Relaxed structures from a DFT study of Zr on Ru's site at the coherent twin boundary on (10-11) in Ru (P63/mmc)

They can include metastable forms and reference structures, such as a clean host or a free molecule. Learned potentials proposed many of the starting structures, and made any amorphous part.

A guest at one site (Ru251Zr), relaxed in r2SCAN:
252
Lattice="0 -9.7272 0 9.465 4.8636 0 0 0 37.0777" pbc="T T T"
Ru 0.012 -4.663 0.807
Ru 5.396 -4.663 0.807
Ru 8.106 -4.658 0.798
Ru 2.704 -4.576 0.798
Ru 1.318 0.163 0.792
Ru 4.091 0.163 0.792
Ru 6.767 0.206 0.798
Zr 2.704 -7.263 1.145
Ru 6.753 -2.411 1.148
Ru 9.406 -2.401 1.138
Ru 5.467 2.463 1.138
Ru 8.121 2.452 1.148
Ru 1.335 -2.406 1.153
Ru 4.074 -2.406 1.153
Ru 2.704 -0.896 2.847
Ru 6.767 -5.762 2.862
Ru 1.32 -5.733 2.905
Ru 4.089 -5.733 2.905
Ru 0.003 -0.918 2.859
Ru 5.406 -0.918 2.859
Ru 8.106 -0.898 2.862
Ru 2.704 -3.537 3.201
Ru 5.415 -3.511 3.209
Ru 8.119 -3.524 3.203
Ru 6.755 1.339 3.203
Ru 9.458 1.352 3.209
Ru 1.329 -8.414 3.255
Ru 4.079 1.313 3.255
Ru 2.704 -6.902 4.919
Ru 5.41 -6.899 4.939
Ru 1.351 -2.039 4.933
Ru 4.058 -2.039 4.933
Ru 6.768 -2.039 4.936
Ru 9.464 -2.036 4.939
Ru 8.105 2.825 4.936
Ru 2.704 0.198 5.244
Ru 6.758 -4.656 5.257
Ru 9.455 -4.657 5.254
Ru 1.355 -4.645 5.272
Ru 4.053 -4.645 5.272
Ru 5.419 0.206 5.254
Ru 8.116 0.207 5.257
Ru 1.352 -8.029 6.952
Ru 2.704 -3.168 6.951
Ru 5.41 -3.164 6.953
Ru 8.107 -3.167 6.957
Ru 4.057 1.698 6.952
Ru 6.766 1.697 6.957
Ru 9.464 1.7 6.953
Ru 2.704 -5.751 7.339
Ru 5.411 -5.744 7.346
Ru 1.351 -0.878 7.349
Ru 4.058 -0.878 7.349
Ru 6.759 -0.877 7.342
Ru 9.463 -0.88 7.346
Ru 8.114 3.986 7.342
Ru 0.001 -9.178 9.228
Ru 1.353 -6.94 9.228
Ru 4.056 -6.94 9.228
Ru 1.353 -4.316 9.229
Ru 4.056 -4.316 9.229
Ru 6.762 -4.315 9.229
Ru -0.001 -2.075 9.227
Ru 2.704 -2.075 9.227
Ru 5.409 -2.075 9.227
Ru 8.113 -2.076 9.23
Ru 2.704 0.547 9.226
Ru 5.408 0.549 9.228
Ru 8.112 0.549 9.229
Ru 6.761 2.787 9.23
Ru 0 -5.747 11.113
Ru 2.704 -5.745 11.111
Ru 5.408 -5.747 11.113
Ru 1.352 -0.883 11.114
Ru 4.056 -0.883 11.114
Ru 6.761 -0.882 11.113
Ru 8.112 3.981 11.113
Ru 1.352 -8.032 11.503
Ru 0 -3.168 11.501
Ru 2.704 -3.168 11.502
Ru 5.408 -3.168 11.501
Ru 8.113 -3.168 11.503
Ru 4.057 1.695 11.503
Ru 6.76 1.695 11.503
Ru 0 -9.523 13.2
Ru 1.352 -4.659 13.2
Ru 4.056 -4.659 13.2
Ru 6.761 -4.659 13.2
Ru 2.704 0.205 13.199
Ru 5.408 0.205 13.2
Ru 8.113 0.205 13.2
Ru 0 -6.905 13.521
Ru 2.704 -6.905 13.52
Ru 5.408 -6.905 13.521
Ru 1.352 -2.042 13.521
Ru 4.056 -2.042 13.521
Ru 6.761 -2.042 13.521
Ru 8.113 2.822 13.521
Ru 1.352 -8.392 15.24
Ru 0 -3.528 15.239
Ru 2.704 -3.528 15.239
Ru 5.408 -3.528 15.239
Ru 8.113 -3.528 15.239
Ru 4.056 1.335 15.24
Ru 6.761 1.335 15.239
Ru 1.352 -5.77 15.586
Ru 4.057 -5.77 15.586
Ru 6.761 -5.77 15.586
Ru 0 -0.907 15.585
Ru 2.704 -0.907 15.585
Ru 5.408 -0.907 15.585
Ru 8.113 -0.907 15.586
Ru 0 -7.266 17.291
Ru 2.704 -7.266 17.291
Ru 1.352 -2.402 17.291
Ru 4.056 -2.402 17.291
Ru 6.761 -2.402 17.291
Ru 5.408 2.461 17.291
Ru 8.113 2.461 17.291
Ru 0 -4.647 17.632
Ru 2.704 -4.647 17.632
Ru 5.409 -4.647 17.632
Ru 8.113 -4.647 17.632
Ru 1.352 0.217 17.632
Ru 4.056 0.217 17.632
Ru 6.761 0.217 17.632
Ru 1.352 -6.138 19.343
Ru 4.057 -6.138 19.343
Ru 6.761 -6.138 19.343
Ru 0 -1.274 19.343
Ru 2.704 -1.274 19.343
Ru 5.408 -1.274 19.343
Ru 8.113 -1.274 19.343
Ru 0 -8.382 19.684
Ru 1.352 -3.519 19.684
Ru 4.056 -3.519 19.684
Ru 6.761 -3.519 19.684
Ru 2.704 1.345 19.684
Ru 5.409 1.345 19.684
Ru 8.113 1.345 19.684
Ru 0 -5.014 21.389
Ru 2.704 -5.014 21.389
Ru 5.409 -5.014 21.389
Ru 8.113 -5.014 21.389
Ru 1.352 -0.151 21.389
Ru 4.056 -0.151 21.389
Ru 6.761 -0.15 21.389
Ru 1.352 -7.256 21.736
Ru 4.056 -7.256 21.736
Ru 0 -2.393 21.736
Ru 2.704 -2.392 21.735
Ru 5.409 -2.393 21.736
Ru 8.113 -2.393 21.735
Ru 6.761 2.471 21.735
Ru 0 -8.743 23.454
Ru 1.352 -3.879 23.454
Ru 4.056 -3.879 23.454
Ru 6.761 -3.879 23.454
Ru 2.704 0.985 23.454
Ru 5.409 0.984 23.454
Ru 8.113 0.985 23.454
Ru 0 -6.126 23.775
Ru 2.704 -6.126 23.774
Ru 5.409 -6.126 23.775
Ru 1.352 -1.262 23.775
Ru 4.056 -1.262 23.775
Ru 6.761 -1.262 23.775
Ru 8.113 3.602 23.775
Ru 1.352 -7.616 25.472
Ru 4.056 -7.616 25.472
Ru 0 -2.753 25.472
Ru 2.704 -2.751 25.472
Ru 5.409 -2.753 25.472
Ru 8.113 -2.752 25.472
Ru 6.761 2.112 25.472
Ru 1.353 -5.038 25.862
Ru 4.056 -5.038 25.862
Ru 6.761 -5.038 25.862
Ru 0 -0.175 25.862
Ru 2.704 -0.174 25.862
Ru 5.409 -0.175 25.862
Ru 8.113 -0.174 25.862
Ru 1.352 -8.709 27.747
Ru 2.704 -6.468 27.744
Ru 5.41 -6.469 27.749
Ru 0 -3.845 27.747
Ru 2.704 -3.846 27.746
Ru 5.408 -3.845 27.747
Ru 8.112 -3.845 27.746
Ru 1.353 -1.605 27.746
Ru 4.056 -1.605 27.746
Ru 6.761 -1.605 27.745
Ru 9.463 -1.606 27.749
Ru 4.057 1.019 27.747
Ru 6.762 1.018 27.746
Ru 8.113 3.259 27.745
Ru 1.352 -5.041 29.63
Ru 4.056 -5.041 29.63
Ru 6.762 -5.04 29.631
Ru 0 -0.174 29.632
Ru 2.704 -0.177 29.63
Ru 5.409 -0.174 29.632
Ru 8.112 -0.176 29.631
Ru 1.352 -7.619 30.023
Ru 4.056 -7.619 30.023
Ru 0 -2.755 30.023
Ru 2.704 -2.756 30.02
Ru 5.409 -2.755 30.023
Ru 8.114 -2.752 30.018
Ru 6.76 2.112 30.018
Ru 2.704 -6.129 31.722
Ru 5.41 -6.126 31.715
Ru 1.352 -1.265 31.714
Ru 4.056 -1.265 31.714
Ru 6.764 -1.267 31.721
Ru 9.464 -1.263 31.715
Ru 8.11 3.597 31.721
Ru 1.35 -3.881 32.036
Ru 4.059 -3.881 32.036
Ru 6.758 -3.882 32.043
Ru 9.461 -3.882 32.038
Ru 2.704 0.982 32.039
Ru 5.413 0.982 32.038
Ru 8.115 0.982 32.043
Ru 1.348 -7.266 33.752
Ru 4.06 -7.266 33.752
Ru 2.704 -2.395 33.763
Ru 5.41 -2.391 33.76
Ru 8.111 -2.395 33.762
Ru 6.762 2.469 33.762
Ru 9.463 2.473 33.76
Ru 0.001 -5.013 34.1
Ru 2.704 -5.01 34.118
Ru 5.408 -5.013 34.1
Ru 8.117 -5.013 34.108
Ru 1.338 -0.167 34.098
Ru 4.07 -0.167 34.098
Ru 6.756 -0.149 34.108
Ru 0.01 -8.386 35.827
Ru 1.347 -3.513 35.821
Ru 4.062 -3.513 35.821
Ru 6.763 -3.526 35.819
Ru 2.704 1.314 35.759
Ru 5.398 1.342 35.827
Ru 8.11 1.337 35.819
Ru 1.318 -6.121 36.119
Ru 4.09 -6.121 36.119
Ru 5.416 -1.284 36.142
Ru 9.457 3.58 36.142
Ru 6.755 -6.145 36.159
Ru 2.704 -1.264 36.17
Ru 8.119 -1.281 36.159

A guest at one site (Ru251Zr), relaxed in r2SCAN:
252
Lattice="0 -9.7272 0 9.465 4.8636 0 0 0 37.0777" pbc="T T T"
Ru 2.721 -4.644 0.797
Ru 5.4 -4.638 0.802
Ru 8.055 -4.649 0.811
Zr 1.352 0.216 0.803
Ru 4.114 0.214 0.811
Ru 6.769 0.225 0.802
Ru 9.448 0.22 0.797
Ru 4.044 -2.386 1.142
Ru 8.126 2.477 1.142
Ru 2.739 -7.213 1.158
Ru 1.352 -2.472 1.152
Ru 6.755 -2.392 1.151
Ru 9.43 -2.35 1.158
Ru 5.414 2.472 1.151
Ru 1.352 -5.781 2.849
Ru 4.063 -5.762 2.879
Ru 6.765 -5.764 2.861
Ru 2.74 -0.926 2.904
Ru 5.404 -0.901 2.861
Ru 8.106 -0.898 2.879
Ru 9.43 3.938 2.904
Ru 2.709 -3.535 3.205
Ru 5.411 -3.522 3.207
Ru 8.123 -3.527 3.198
Ru 4.046 1.337 3.198
Ru 6.758 1.342 3.207
Ru 9.46 1.329 3.205
Ru 1.352 -8.361 3.267
Ru 2.719 -6.89 4.943
Ru 5.403 -6.906 4.931
Ru 1.352 -2.046 4.922
Ru 4.055 -2.043 4.939
Ru 6.766 -2.043 4.931
Ru 9.45 -2.027 4.943
Ru 8.115 2.82 4.939
Ru 1.352 -4.658 5.25
Ru 4.058 -4.661 5.254
Ru 6.759 -4.658 5.252
Ru 9.461 -4.65 5.262
Ru 2.708 0.214 5.262
Ru 5.411 0.206 5.252
Ru 8.111 0.203 5.254
Ru 5.407 -3.165 6.948
Ru 6.763 1.699 6.948
Ru 1.352 -8.028 6.953
Ru 2.706 -3.168 6.957
Ru 8.108 -3.168 6.955
Ru 4.061 1.696 6.955
Ru 9.463 1.696 6.957
Ru 0 -5.743 7.347
Ru 2.704 -5.743 7.347
Ru 5.411 -5.741 7.341
Ru 1.352 -0.88 7.341
Ru 4.058 -0.884 7.346
Ru 6.758 -0.878 7.341
Ru 8.111 3.98 7.346
Ru 0 -9.178 9.227
Ru 1.352 -6.938 9.228
Ru 4.057 -6.939 9.227
Ru 1.352 -4.314 9.233
Ru 4.056 -4.314 9.225
Ru 6.762 -4.317 9.233
Ru 0.001 -2.074 9.229
Ru 2.703 -2.074 9.229
Ru 5.411 -2.076 9.227
Ru 8.112 -2.075 9.227
Ru 2.704 0.549 9.227
Ru 5.407 0.546 9.233
Ru 8.113 0.549 9.225
Ru 6.758 2.787 9.227
Ru -0.001 -5.746 11.114
Ru 2.705 -5.746 11.114
Ru 5.409 -5.747 11.114
Ru 1.352 -0.883 11.113
Ru 4.057 -0.882 11.111
Ru 6.761 -0.884 11.114
Ru 8.112 3.982 11.111
Ru 1.352 -8.032 11.503
Ru 0 -3.168 11.502
Ru 2.704 -3.168 11.502
Ru 5.408 -3.169 11.502
Ru 8.113 -3.168 11.502
Ru 4.056 1.696 11.502
Ru 6.761 1.694 11.502
Ru 0 -9.522 13.2
Ru 1.352 -4.658 13.2
Ru 4.056 -4.659 13.2
Ru 6.76 -4.659 13.2
Ru 2.705 0.205 13.2
Ru 5.409 0.205 13.2
Ru 8.113 0.205 13.2
Ru 0 -6.905 13.52
Ru 2.704 -6.905 13.52
Ru 5.409 -6.905 13.52
Ru 1.352 -2.041 13.52
Ru 4.057 -2.041 13.52
Ru 6.761 -2.042 13.52
Ru 8.113 2.822 13.52
Ru 1.352 -8.392 15.239
Ru 0 -3.528 15.239
Ru 2.704 -3.528 15.239
Ru 5.409 -3.528 15.239
Ru 8.113 -3.528 15.239
Ru 4.056 1.336 15.239
Ru 6.761 1.335 15.239
Ru 1.352 -5.77 15.585
Ru 4.056 -5.77 15.585
Ru 6.761 -5.77 15.585
Ru 0 -0.906 15.585
Ru 2.704 -0.906 15.585
Ru 5.409 -0.907 15.585
Ru 8.113 -0.907 15.585
Ru 0 -7.266 17.291
Ru 2.704 -7.266 17.291
Ru 1.352 -2.402 17.29
Ru 4.056 -2.402 17.29
Ru 6.761 -2.402 17.291
Ru 5.409 2.461 17.291
Ru 8.113 2.462 17.29
Ru 0 -4.647 17.631
Ru 2.704 -4.647 17.631
Ru 5.408 -4.647 17.632
Ru 8.113 -4.647 17.631
Ru 1.352 0.217 17.631
Ru 4.056 0.217 17.631
Ru 6.761 0.217 17.632
Ru 1.352 -6.138 19.343
Ru 4.056 -6.138 19.343
Ru 6.761 -6.138 19.343
Ru 0 -1.274 19.343
Ru 2.704 -1.274 19.343
Ru 5.408 -1.274 19.343
Ru 8.113 -1.274 19.343
Ru 0 -8.382 19.684
Ru 1.352 -3.519 19.684
Ru 4.056 -3.519 19.684
Ru 6.761 -3.518 19.684
Ru 2.704 1.345 19.684
Ru 5.409 1.345 19.684
Ru 8.113 1.345 19.684
Ru 0 -5.014 21.389
Ru 2.704 -5.014 21.389
Ru 5.409 -5.014 21.389
Ru 8.113 -5.014 21.389
Ru 1.352 -0.151 21.389
Ru 4.056 -0.15 21.389
Ru 6.761 -0.151 21.389
Ru 1.352 -7.256 21.735
Ru 4.056 -7.256 21.735
Ru 0 -2.393 21.735
Ru 2.704 -2.393 21.735
Ru 5.409 -2.393 21.735
Ru 8.113 -2.393 21.735
Ru 6.761 2.471 21.735
Ru 0 -8.743 23.454
Ru 1.352 -3.879 23.454
Ru 4.056 -3.879 23.454
Ru 6.761 -3.879 23.454
Ru 2.704 0.984 23.454
Ru 5.409 0.984 23.454
Ru 8.113 0.984 23.454
Ru 0 -6.126 23.775
Ru 2.704 -6.126 23.775
Ru 5.409 -6.125 23.774
Ru 1.352 -1.262 23.775
Ru 4.056 -1.262 23.775
Ru 6.761 -1.262 23.774
Ru 8.113 3.601 23.775
Ru 1.352 -7.616 25.472
Ru 4.057 -7.617 25.472
Ru 0 -2.753 25.472
Ru 2.704 -2.753 25.472
Ru 5.408 -2.752 25.472
Ru 8.113 -2.753 25.472
Ru 6.761 2.111 25.472
Ru 1.352 -5.038 25.862
Ru 4.056 -5.038 25.862
Ru 6.76 -5.039 25.861
Ru 0.001 -0.175 25.862
Ru 2.704 -0.175 25.862
Ru 5.409 -0.175 25.861
Ru 8.113 -0.175 25.862
Ru 1.352 -8.709 27.747
Ru -0.001 -6.469 27.746
Ru 2.705 -6.469 27.746
Ru 5.409 -6.469 27.745
Ru 0 -3.845 27.747
Ru 2.704 -3.845 27.747
Ru 5.408 -3.845 27.746
Ru 8.113 -3.846 27.747
Ru 1.352 -1.605 27.747
Ru 4.055 -1.606 27.744
Ru 6.76 -1.605 27.745
Ru 4.057 1.018 27.747
Ru 6.761 1.018 27.746
Ru 8.114 3.258 27.744
Ru 1.352 -5.042 29.631
Ru 4.056 -5.041 29.632
Ru 6.762 -5.04 29.628
Ru 0 -0.176 29.631
Ru 2.704 -0.176 29.631
Ru 5.407 -0.176 29.628
Ru 8.113 -0.178 29.632
Ru 1.352 -7.617 30.023
Ru 4.055 -7.62 30.022
Ru 0 -2.754 30.021
Ru 2.704 -2.754 30.021
Ru 5.411 -2.756 30.02
Ru 8.114 -2.757 30.022
Ru 6.759 2.108 30.02
Ru 0 -6.129 31.714
Ru 2.705 -6.129 31.714
Ru 5.407 -6.132 31.72
Ru 1.352 -1.262 31.723
Ru 4.059 -1.267 31.717
Ru 6.762 -1.268 31.72
Ru 8.111 3.597 31.717
Ru 0 -8.747 32.04
Ru 1.352 -3.882 32.039
Ru 4.058 -3.885 32.038
Ru 6.756 -3.883 32.036
Ru 2.704 0.98 32.04
Ru 5.413 0.98 32.036
Ru 8.112 0.978 32.038
Ru 0.003 -2.406 33.742
Ru 2.701 -2.406 33.742
Ru 1.352 -7.252 33.77
Ru 4.065 -7.26 33.76
Ru 5.405 -2.398 33.758
Ru 8.105 -2.396 33.76
Ru 6.764 2.466 33.758
Ru -0.001 -5.018 34.108
Ru 2.705 -5.018 34.108
Ru 5.416 -5.019 34.104
Ru 8.112 -5.022 34.101
Ru 1.352 -0.157 34.121
Ru 4.058 -0.158 34.101
Ru 6.753 -0.155 34.104
Ru 1.352 -3.513 35.827
Ru 4.063 -3.536 35.817
Ru 6.768 -3.524 35.822
Ru 9.441 -3.499 35.77
Ru 5.402 1.34 35.822
Ru 8.106 1.327 35.817
Ru 2.729 1.365 35.77
Ru 2.737 -1.316 36.117
Ru 9.432 3.548 36.117
Ru 1.352 -6.15 36.174
Ru 4.054 -6.127 36.162
Ru 6.754 -6.148 36.16
Ru 5.415 -1.285 36.16
Ru 8.116 -1.264 36.162
